Relaxed structures from a DFT study of Ta(NMe2)5 adsorbed on α-cristobalite SiO2(101) with 4.9 Si-CH3 per nm²

They can include metastable forms and reference structures, such as a clean host or a free molecule. Learned potentials proposed many of the starting structures, and made any amorphous part.

A slab (C18H62N5O56Si32Ta), relaxed in r2SCAN+rVV10 with the first 40 atoms held:
174
Lattice="12.8567 0 0 -2.0524 12.6918 0 0 0 33" pbc="T T F"
H 7.08 2.814 5
H 3.353 5.987 5
H -0.375 9.16 5
H 8.755 12.333 5
H 1.73 0.184 5.474
H 10.859 3.357 5.474
H 7.132 6.53 5.474
H 3.405 9.703 5.474
O 5.86 1.102 6.332
O 2.133 4.275 6.332
O 11.262 7.448 6.332
O 7.535 10.621 6.332
Si 6.589 2.542 6.355
Si 2.862 5.715 6.355
Si -0.866 8.888 6.355
Si 8.264 12.061 6.355
Si 2.254 0.294 6.843
O 9.267 0.518 6.773
Si 11.383 3.467 6.843
O 5.539 3.691 6.773
Si 7.656 6.64 6.843
O 1.812 6.864 6.773
Si 3.929 9.813 6.843
O 10.941 10.037 6.773
O 0 2.816 6.898
O 9.129 5.989 6.898
O 5.402 9.162 6.898
O 1.675 12.335 6.898
Si 5.232 0.017 7.345
O 2.383 1.84 7.29
Si 1.505 3.19 7.345
O 11.512 5.013 7.29
Si 10.634 6.363 7.345
O 7.785 8.186 7.29
Si 6.907 9.536 7.345
O 4.058 11.358 7.29
O 7.806 2.577 7.414
O 4.078 5.75 7.414
O 0.351 8.923 7.414
O 9.48 12.096 7.414
Si 9.103 1.719 7.84
Si 5.376 4.893 7.844
Si 1.648 8.066 7.841
Si 10.777 11.239 7.84
O 10.408 2.672 7.866
O 6.681 5.845 7.865
O 2.953 9.019 7.866
O -0.774 12.191 7.866
O 5.27 0.626 8.845
O 1.553 3.8 8.842
O 10.679 6.983 8.841
O 6.95 10.166 8.837
O 8.888 1.115 9.316
O 5.168 4.305 9.33
O 1.437 7.465 9.321
O 10.561 10.634 9.317
Si 4.75 0.343 10.346
Si 1.026 3.514 10.339
O 9.419 5.242 10.324
Si 10.151 6.68 10.335
O 5.683 8.415 10.294
Si 6.419 9.853 10.328
O 0.289 2.079 10.363
O 1.949 11.606 10.372
O 11.017 0.577 10.796
Si 9.549 1.248 10.781
O 3.715 1.5 10.787
O 7.284 3.767 10.826
Si 5.818 4.442 10.802
O -0.021 4.666 10.763
O 3.552 6.929 10.821
Si 2.086 7.602 10.791
O 9.102 7.82 10.788
O -0.176 10.091 10.804
Si -1.642 10.767 10.785
O 5.373 10.991 10.798
O 9.693 2.795 11.232
O 2.232 9.149 11.246
O -1.487 12.314 11.235
Si 12.501 0.958 11.341
Si 8.784 4.139 11.332
O 5.959 5.989 11.262
Si 5.045 7.333 11.325
Si 1.306 10.482 11.349
O 5.973 0.373 11.408
O 2.24 3.558 11.409
O 11.361 6.71 11.412
O 7.631 9.874 11.403
O 8.594 0.476 11.825
O 4.855 3.673 11.844
Si -0.179 5.863 11.849
O 1.119 6.836 11.832
O 10.25 10.002 11.827
Si 3.552 2.708 11.862
Si 8.947 9.035 11.857
Si 5.231 12.214 11.861
C 4.979 8.046 13.02
H 4.232 8.843 13.022
C 12.402 1.526 13.095
C 8.73 4.759 13.065
H 8.011 5.576 13.127
C 1.194 11.054 13.099
H 11.562 2.213 13.212
H 0.395 11.793 13.19
H 5.932 8.489 13.313
H 0.448 2.041 13.425
H 9.692 5.138 13.411
H 2.116 11.513 13.459
C 3.356 2.091 13.586
H 11.729 4.451 13.635
C -0.346 5.207 13.562
C 8.777 8.441 13.592
C 5.064 11.639 13.602
H 2.565 1.346 13.671
H 8.402 3.973 13.749
H 7.943 7.752 13.729
H 4.222 10.965 13.748
H 12.233 0.674 13.757
H 4.694 7.317 13.78
H 0.951 10.215 13.755
H 4.287 1.635 13.929
H 0.594 4.742 13.866
H 9.691 7.926 13.899
H 5.97 11.111 13.909
H 5.952 5.36 14.108
H 2.258 7.397 14.2
H 3.123 2.917 14.262
H -0.572 6.004 14.273
H 8.628 9.288 14.267
H 4.935 12.496 14.268
H 4.332 5.059 14.748
C 5.397 4.978 14.976
H 5.638 3.906 15.056
H 3.105 9.484 15.059
C 2.116 7.065 15.237
H 2.19 5.978 15.262
H 1.093 7.344 15.532
H 5.901 8.485 15.65
H 7.778 5.902 15.668
N 3.092 7.67 16.125
C 2.988 9.117 16.088
N 5.734 5.717 16.175
H 2.003 9.453 16.444
C 7.136 5.557 16.492
H 7.451 8.407 16.502
C 6.4 8.718 16.591
H 3.457 2.841 16.66
H 7.393 4.499 16.669
H 3.756 9.581 16.705
H 6.394 9.811 16.717
H 1.423 4.192 17.074
H 5.025 3.518 17.151
Ta 4.326 6.654 17.302
C 3.962 3.496 17.386
N 3.41 4.831 17.377
H 7.397 6.119 17.389
N 5.735 8.071 17.709
C 2.015 4.788 17.784
H 1.587 5.791 17.825
H 3.839 3.02 18.371
H 1.891 4.329 18.776
H 7.492 8.132 18.877
C 6.424 8.392 18.939
H 3.374 8.95 18.961
N 3.749 6.899 19.23
H 6.376 9.469 19.159
C 3.351 8.193 19.745
H 5.991 7.847 19.775
H 4.029 4.93 19.892
H 2.328 8.15 20.147
C 3.784 5.916 20.288
H 4.003 8.539 20.561
H 2.816 5.85 20.806
H 4.535 6.169 21.054

A slab (C18H62N5O56Si32Ta), relaxed in r2SCAN+rVV10 with the first 40 atoms held:
174
Lattice="12.8567 0 0 -2.0524 12.6918 0 0 0 33" pbc="T T F"
H 7.08 2.814 5
H 3.353 5.987 5
H -0.375 9.16 5
H 8.755 12.333 5
H 1.73 0.184 5.474
H 10.859 3.357 5.474
H 7.132 6.53 5.474
H 3.405 9.703 5.474
O 5.86 1.102 6.332
O 2.133 4.275 6.332
O 11.262 7.448 6.332
O 7.535 10.621 6.332
Si 6.589 2.542 6.355
Si 2.862 5.715 6.355
Si -0.866 8.888 6.355
Si 8.264 12.061 6.355
Si 2.254 0.294 6.843
O 9.267 0.518 6.773
Si 11.383 3.467 6.843
O 5.539 3.691 6.773
Si 7.656 6.64 6.843
O 1.812 6.864 6.773
Si 3.929 9.813 6.843
O 10.941 10.037 6.773
O 0 2.816 6.898
O 9.129 5.989 6.898
O 5.402 9.162 6.898
O 1.675 12.335 6.898
Si 5.232 0.017 7.345
O 2.383 1.84 7.29
Si 1.505 3.19 7.345
O 11.512 5.013 7.29
Si 10.634 6.363 7.345
O 7.785 8.186 7.29
Si 6.907 9.536 7.345
O 4.058 11.358 7.29
O 7.806 2.577 7.414
O 4.078 5.75 7.414
O 0.351 8.923 7.414
O 9.48 12.096 7.414
Si 9.104 1.719 7.843
Si 5.375 4.893 7.841
Si 1.648 8.066 7.84
Si 10.778 11.239 7.843
O 10.408 2.673 7.865
O 6.681 5.845 7.865
O 2.954 9.017 7.865
O -0.774 12.191 7.865
O 5.273 0.642 8.838
O 1.545 3.816 8.838
O 10.684 6.965 8.845
O 6.95 10.148 8.843
O 8.899 1.119 9.325
O 5.16 4.297 9.322
O 1.424 7.472 9.32
O 10.571 10.645 9.326
Si 4.724 0.362 10.328
O 0.232 2.116 10.326
Si 0.995 3.54 10.329
Si 10.132 6.713 10.338
Si 6.404 9.879 10.337
O 1.916 11.627 10.326
O 9.364 5.295 10.384
O 5.649 8.454 10.359
O 9.11 7.902 10.719
O 5.37 11.048 10.75
Si 9.529 1.275 10.804
O 3.69 1.522 10.762
O 7.258 3.767 10.84
Si 5.796 4.448 10.797
O -0.032 4.708 10.762
O 3.531 6.938 10.818
Si 2.071 7.627 10.789
Si -1.653 10.803 10.803
O 10.992 0.597 10.868
O -0.192 10.117 10.862
O 9.678 2.829 11.231
O 5.947 6 11.235
O 2.23 9.179 11.221
O -1.496 12.357 11.228
Si 12.493 1.003 11.346
Si 5.018 7.331 11.345
Si 1.31 10.515 11.342
O 5.93 0.386 11.41
O 2.2 3.555 11.412
Si 8.748 4.157 11.362
O 11.334 6.742 11.425
O 7.606 9.911 11.424
O 8.546 0.525 11.842
O 4.817 3.697 11.837
O 1.097 6.884 11.838
Si 8.934 9.067 11.838
O 10.219 10.061 11.846
Si 5.2 12.237 11.845
Si 3.523 2.718 11.851
Si -0.196 5.903 11.854
C 12.493 1.623 13.085
C 8.674 4.706 13.122
C 4.922 7.914 13.092
C 1.29 11.139 13.079
H 4.095 8.619 13.198
H 0.4 11.752 13.235
H 11.562 2.152 13.298
H 0.461 2.313 13.272
H 7.879 5.443 13.252
H 2.159 11.755 13.307
H 5.832 8.418 13.421
H 9.606 5.158 13.462
C 8.774 8.341 13.521
C 3.35 2.089 13.573
C -0.347 5.27 13.577
H 7.872 7.739 13.625
C 5.018 11.577 13.555
H 2.543 1.363 13.674
H 11.718 4.529 13.687
H 9.631 7.693 13.714
H 4.164 10.906 13.651
H 12.579 0.796 13.791
H 8.451 3.855 13.771
H 4.735 7.074 13.765
H 1.255 10.315 13.794
H 5.914 11.016 13.828
H 4.279 1.608 13.886
H 0.594 4.806 13.881
H -1.205 9.51 14.092
H 3.153 2.915 14.261
H -0.547 6.094 14.265
H 8.761 9.119 14.288
H 4.9 12.39 14.275
H 7.964 11.611 14.438
H 9.693 11.273 14.602
H 11.341 8.077 15.082
C -1.091 9.08 15.099
C 8.831 11.7 15.111
H -1.105 11.716 15.234
H 11.053 0.085 15.253
H -0.01 8.992 15.294
H 6.812 9.353 15.522
H 6.443 7.644 15.803
H 10.26 5.932 15.873
N 11.118 9.883 16.11
C -1.106 11.184 16.199
H 8.638 6.489 16.32
C 6.586 8.62 16.296
N 8.599 11.042 16.378
H 6.527 11.525 16.368
H -0.053 11.083 16.505
C 9.641 6.306 16.704
H 5.619 8.887 16.75
H -0.667 6.87 16.879
H -1.612 11.821 16.926
C 7.417 11.611 17.008
Ta 9.487 9.423 17.239
H 7.568 12.682 17.206
N 10.201 7.513 17.27
N 7.637 8.572 17.283
H 9.592 5.495 17.447
C 11.569 7.271 17.694
H 7.054 6.65 17.983
H 7.2 11.115 17.955
H -0.82 8.19 18.051
C 7.273 7.664 18.352
H 11.595 6.532 18.509
H 9.618 12.113 18.622
H 6.371 8.02 18.87
H 8.074 7.58 19.088
N 9.861 10.074 19.075
C 9.876 11.473 19.465
H 10.868 11.769 19.833
H 10.179 8.171 19.911
C 10.166 9.218 20.207
H 9.155 11.662 20.273
H 11.148 9.466 20.633
H 9.421 9.342 21.006

A slab (C18H62N5O56Si32Ta), relaxed in r2SCAN+rVV10 with the first 40 atoms held:
174
Lattice="12.8567 0 0 -2.0524 12.6918 0 0 0 33" pbc="T T F"
H 7.08 2.814 5
H 3.353 5.987 5
H -0.375 9.16 5
H 8.755 12.333 5
H 1.73 0.184 5.474
H 10.859 3.357 5.474
H 7.132 6.53 5.474
H 3.405 9.703 5.474
O 5.86 1.102 6.332
O 2.133 4.275 6.332
O 11.262 7.448 6.332
O 7.535 10.621 6.332
Si 6.589 2.542 6.355
Si 2.862 5.715 6.355
Si -0.866 8.888 6.355
Si 8.264 12.061 6.355
Si 2.254 0.294 6.843
O 9.267 0.518 6.773
Si 11.383 3.467 6.843
O 5.539 3.691 6.773
Si 7.656 6.64 6.843
O 1.812 6.864 6.773
Si 3.929 9.813 6.843
O 10.941 10.037 6.773
O 0 2.816 6.898
O 9.129 5.989 6.898
O 5.402 9.162 6.898
O 1.675 12.335 6.898
Si 5.232 0.017 7.345
O 2.383 1.84 7.29
Si 1.505 3.19 7.345
O 11.512 5.013 7.29
Si 10.634 6.363 7.345
O 7.785 8.186 7.29
Si 6.907 9.536 7.345
O 4.058 11.358 7.29
O 7.806 2.577 7.414
O 4.078 5.75 7.414
O 0.351 8.923 7.414
O 9.48 12.096 7.414
Si 9.103 1.72 7.841
Si 5.375 4.893 7.843
Si 1.65 8.065 7.845
Si 10.777 11.239 7.84
O 10.408 2.672 7.865
O 6.681 5.844 7.865
O 2.953 9.02 7.865
O -0.774 12.191 7.865
O 5.283 0.629 8.838
O 1.545 3.806 8.841
O 10.673 6.984 8.839
O 6.944 10.154 8.841
O 8.891 1.125 9.323
O 5.157 4.305 9.328
O 1.457 7.468 9.331
O 10.557 10.644 9.32
Si 4.735 0.375 10.332
Si 1.011 3.549 10.341
Si 10.134 6.718 10.335
Si 6.408 9.888 10.339
O 0.255 2.123 10.379
O 9.385 5.289 10.362
O 5.657 8.459 10.365
O 1.927 11.643 10.381
O 3.705 1.555 10.714
O 11 0.6 10.83
Si 9.537 1.281 10.793
O 7.27 3.77 10.821
Si 5.805 4.45 10.799
O -0.018 4.721 10.757
Si 2.088 7.629 10.81
O 9.099 7.883 10.757
O -0.184 10.116 10.807
Si -1.646 10.798 10.786
O 5.375 11.055 10.763
O 3.551 6.95 10.884
O 9.688 2.833 11.227
O 5.961 5.999 11.244
O 2.236 9.184 11.233
O -1.491 12.35 11.221
Si 8.758 4.162 11.345
O 5.945 0.416 11.407
Si 12.49 0.987 11.355
O 2.225 3.585 11.414
O 11.347 6.758 11.407
Si 5.051 7.341 11.376
O 7.622 9.924 11.412
Si 1.299 10.507 11.351
O 8.562 0.533 11.839
Si 3.537 2.72 11.835
O 4.839 3.692 11.849
Si -0.194 5.911 11.849
Si 8.942 9.078 11.847
O 10.242 10.049 11.836
Si 5.207 12.258 11.845
O 1.103 6.887 11.853
C 12.41 1.546 13.112
C 8.663 4.744 13.092
C 5.05 7.95 13.122
C 1.177 11.047 13.109
H 11.58 2.244 13.236
H 7.866 5.486 13.177
H 0.393 11.799 13.208
H 4.119 8.484 13.327
H 5.874 8.639 13.315
H 0.464 2.048 13.44
H 9.586 5.207 13.442
H 2.558 1.223 13.507
C 3.335 1.988 13.51
H 2.103 11.467 13.502
H 11.649 4.54 13.632
C -0.392 5.258 13.559
C 8.776 8.44 13.566
H 4.268 10.848 13.646
C 5.03 11.624 13.563
H 7.939 7.75 13.676
H 0.897 10.194 13.732
H 12.232 0.694 13.772
H 4.268 1.515 13.826
H 8.418 3.914 13.759
H 5.123 7.125 13.835
H 0.526 4.754 13.869
H 9.69 7.913 13.852
H 5.982 11.195 13.88
H 3.771 5.121 13.985
H 3.069 2.74 14.251
H -0.584 6.07 14.264
H 8.631 9.265 14.267
H 4.781 12.431 14.255
H 2.82 6.445 14.672
C 3.222 5.455 14.879
H 1.925 8.461 14.87
H 2.377 4.762 15.008
H 6.522 5.509 15.298
H 5.095 3.712 15.406
H 3.3 9.405 15.473
H 6.273 9.975 15.603
H 7.977 6.389 15.798
C 2.397 8.878 15.776
N 4.067 5.455 16.056
C 7.168 5.728 16.147
H 6.996 8.427 16.057
H 1.014 6.679 16.185
H 1.687 9.612 16.189
C 4.56 4.109 16.283
C 6.472 9.297 16.445
H 3.724 3.422 16.482
H 7.649 4.791 16.467
N 2.706 7.84 16.729
H 4.418 10.854 16.841
H 5.239 4.076 17.133
C 1.495 7.111 17.073
N 5.243 8.914 17.108
H 7.145 9.835 17.131
N 6.415 6.338 17.218
Ta 4.497 7.029 17.275
H 0.762 7.78 17.547
C 4.589 10.102 17.626
H 1.712 6.297 17.767
H 8.091 7.425 17.937
H 3.624 9.858 18.069
C 7.314 6.733 18.291
H 5.211 10.58 18.396
H 7.829 5.855 18.709
H 6.769 7.225 19.097
H 5.21 4.839 19.235
N 4.07 6.603 19.165
H 2.849 8.284 19.473
C 4.541 5.424 19.866
C 3.241 7.429 20.022
H 3.703 4.782 20.171
H 2.389 6.856 20.413
H 5.091 5.703 20.776
H 3.811 7.802 20.884

A slab (C18H62N5O56Si32Ta), relaxed in r2SCAN+rVV10 with the first 40 atoms held:
174
Lattice="12.8567 0 0 -2.0524 12.6918 0 0 0 33" pbc="T T F"
H 7.08 2.814 5
H 3.353 5.987 5
H -0.375 9.16 5
H 8.755 12.333 5
H 1.73 0.184 5.474
H 10.859 3.357 5.474
H 7.132 6.53 5.474
H 3.405 9.703 5.474
O 5.86 1.102 6.332
O 2.133 4.275 6.332
O 11.262 7.448 6.332
O 7.535 10.621 6.332
Si 6.589 2.542 6.355
Si 2.862 5.715 6.355
Si -0.866 8.888 6.355
Si 8.264 12.061 6.355
Si 2.254 0.294 6.843
O 9.267 0.518 6.773
Si 11.383 3.467 6.843
O 5.539 3.691 6.773
Si 7.656 6.64 6.843
O 1.812 6.864 6.773
Si 3.929 9.813 6.843
O 10.941 10.037 6.773
O 0 2.816 6.898
O 9.129 5.989 6.898
O 5.402 9.162 6.898
O 1.675 12.335 6.898
Si 5.232 0.017 7.345
O 2.383 1.84 7.29
Si 1.505 3.19 7.345
O 11.512 5.013 7.29
Si 10.634 6.363 7.345
O 7.785 8.186 7.29
Si 6.907 9.536 7.345
O 4.058 11.358 7.29
O 7.806 2.577 7.414
O 4.078 5.75 7.414
O 0.351 8.923 7.414
O 9.48 12.096 7.414
Si 9.104 1.719 7.843
Si 5.376 4.894 7.839
Si 1.648 8.066 7.841
Si 10.777 11.239 7.844
O 10.408 2.674 7.865
O 6.681 5.846 7.865
O 2.954 9.018 7.865
O -0.773 12.19 7.865
O 5.274 0.631 8.839
O 1.545 3.809 8.842
O 10.674 6.969 8.844
O 6.955 10.149 8.84
O 8.901 1.121 9.326
O 5.165 4.294 9.318
O 1.434 7.472 9.323
O 10.561 10.655 9.331
Si 4.72 0.379 10.331
O 0.231 2.122 10.347
Si 0.997 3.544 10.336
Si 10.134 6.728 10.345
Si 6.405 9.904 10.335
O 9.364 5.311 10.405
O 5.639 8.485 10.382
O 1.905 11.649 10.373
O 3.697 1.562 10.726
O 9.115 7.916 10.737
O 5.378 11.088 10.72
Si 9.528 1.284 10.805
O 7.265 3.771 10.838
Si 5.808 4.463 10.787
O -0.029 4.718 10.76
O 3.542 6.95 10.831
Si 2.08 7.633 10.793
O -0.198 10.121 10.843
Si -1.658 10.812 10.806
O 10.988 0.598 10.877
O 9.687 2.839 11.223
O 5.97 6.018 11.203
O 2.228 9.187 11.221
O -1.498 12.364 11.24
O 5.925 0.415 11.411
Si 12.487 1.005 11.36
O 2.199 3.566 11.423
Si 8.752 4.162 11.369
O 11.347 6.76 11.418
Si 5.032 7.338 11.353
O 7.609 9.938 11.418
Si 1.295 10.512 11.356
O 8.533 0.55 11.845
Si 3.538 2.739 11.835
O 4.82 3.733 11.832
O 1.107 6.886 11.841
Si 8.93 9.089 11.847
Si 5.192 12.256 11.833
Si -0.19 5.912 11.852
O 10.221 10.073 11.857
C 12.456 1.634 13.094
C 8.671 4.681 13.139
C 4.958 7.867 13.12
C 1.213 11.077 13.111
H 11.645 2.358 13.197
H 0.414 11.814 13.214
H 7.818 5.344 13.297
H 4.097 8.521 13.276
H 0.528 2.135 13.37
H 5.849 8.407 13.441
C 3.423 2.064 13.541
H 9.568 5.207 13.47
C 8.735 8.392 13.54
H 4.208 10.773 13.517
H 2.138 11.537 13.459
C 4.979 11.543 13.516
C -0.357 5.275 13.572
H 7.969 7.616 13.566
H 2.606 1.354 13.659
H 11.685 4.56 13.675
H 12.275 0.826 13.806
H 4.355 1.55 13.786
H 8.534 3.804 13.777
H 4.835 6.995 13.766
H 0.978 10.236 13.768
H 0.567 4.774 13.872
H 9.676 7.946 13.868
H 5.911 11.084 13.851
H 9.713 0.361 14.16
H 4.701 12.307 14.244
H 3.285 2.869 14.266
H -0.534 6.096 14.271
H 8.461 9.167 14.258
H -1.574 11.411 14.628
H 9.526 11.537 14.812
H 9.964 1.892 15.014
C 9.53 0.895 15.104
H 8.438 1.002 15.196
C 10.44 11.22 15.311
H 10.399 10.13 15.453
H 7.55 10.951 15.526
H 1.313 1.099 15.594
H 1.513 2.838 15.86
H 10.659 4.216 15.983
N 10.087 0.203 16.241
C 1.523 1.851 16.355
C 7.431 11.593 16.414
H -0.556 3.788 16.489
H -0.135 11.658 16.527
H 6.35 11.686 16.596
N 10.611 11.907 16.573
H 2.549 1.694 16.722
H 8.782 3.075 16.826
C 11.275 3.888 16.837
C -0.999 11.473 17.184
H 7.874 11.064 17.26
Ta 11.645 0.785 17.397
N 0.559 1.774 17.42
N 10.787 2.639 17.378
H -1.025 10.392 17.381
H 11.233 4.699 17.58
C 9.376 2.772 17.701
H 8.969 1.832 18.076
H 0.973 3.729 18.148
H -0.822 11.99 18.127
C 0.893 2.686 18.493
H 9.229 3.543 18.471
H 1.863 2.418 18.937
H 9.714 10.831 18.865
N 11.29 0.152 19.243
H 0.141 2.657 19.282
C 9.374 11.466 19.682
H 10.752 2.037 20.002
H 8.415 11.074 20.05
C 10.865 1.007 20.337
H 10.098 11.386 20.505
H 9.904 0.67 20.748
H 11.598 0.988 21.156
